Relaxed crystal structures

Ag2ScAlSe4 (I-4), relaxed in r2SCAN+rVV10:
{"group": "I-4", "cell": {"a": 5.961, "c": 11.594}, "sites": [["Ag", "2a", 0, 0, 0], ["Ag", "2c", 0, 0.5, 0.25], ["Sc", "2b", 0, 0, 0.5], ["Al", "2d", 0, 0.5, 0.75], ["Se", "8g", 0.2747, 0.236, 0.1308]]}

AgScSe2 (I41md), relaxed in r2SCAN+rVV10:
{"group": "I4_1md", "cell": {"a": 5.445, "c": 11.831}, "sites": [["Ag", "4a", 0, 0, 0.525], ["Sc", "4a", 0, 0, -0.0062], ["Se", "4a", 0, 0, 0.2194], ["Se", "4a", 0, 0, 0.7651]]}

AgScSe2 (Pccn), relaxed in r2SCAN+rVV10:
{"group": "Pccn", "cell": {"a": 3.927, "b": 13.471, "c": 6.733}, "sites": [["Ag", "4c", 0.25, 0.25, 0.9152], ["Sc", "4a", 0, 0, 0], ["Se", "8e", -0.0091, 0.1116, 0.6645]]}

AgScSe2 (C2), relaxed in r2SCAN+rVV10:
{"group": "C2", "cell": {"a": 33.136, "b": 3.937, "c": 6.695, "beta": 90.47}, "sites": [["Ag", "2b", 0, 0.048, 0.5], ["Ag", "4c", 0.9011, 0.4166, 0.5452], ["Ag", "4c", 0.798, 0.2997, 0.0328], ["Sc", "2a", 0, 0.0934, 0], ["Sc", "4c", 0.8987, 0.569, 0.0336], ["Sc", "4c", 0.8019, 0.1285, 0.529], ["Se", "4c", 0.7629, 0.6238, 0.7241], ["Se", "4c", 0.861, 0.0677, 0.8238], ["Se", "4c", 0.8389, 0.6309, 0.32], ["Se", "4c", 0.9358, 0.0733, 0.241], ["Se", "4c", 0.9639, 0.5894, 0.7815]]}

AgScSe2 (Pnma), relaxed in r2SCAN+rVV10:
{"group": "Pnma", "cell": {"a": 13.345, "b": 3.885, "c": 6.612}, "sites": [["Ag", "4c", 0.1197, 0.25, 0.0032], ["Sc", "4c", 0.1281, 0.25, 0.5002], ["Se", "4c", 0.2907, 0.25, 0.7643], ["Se", "4c", 0.4578, 0.25, 0.2247]]}
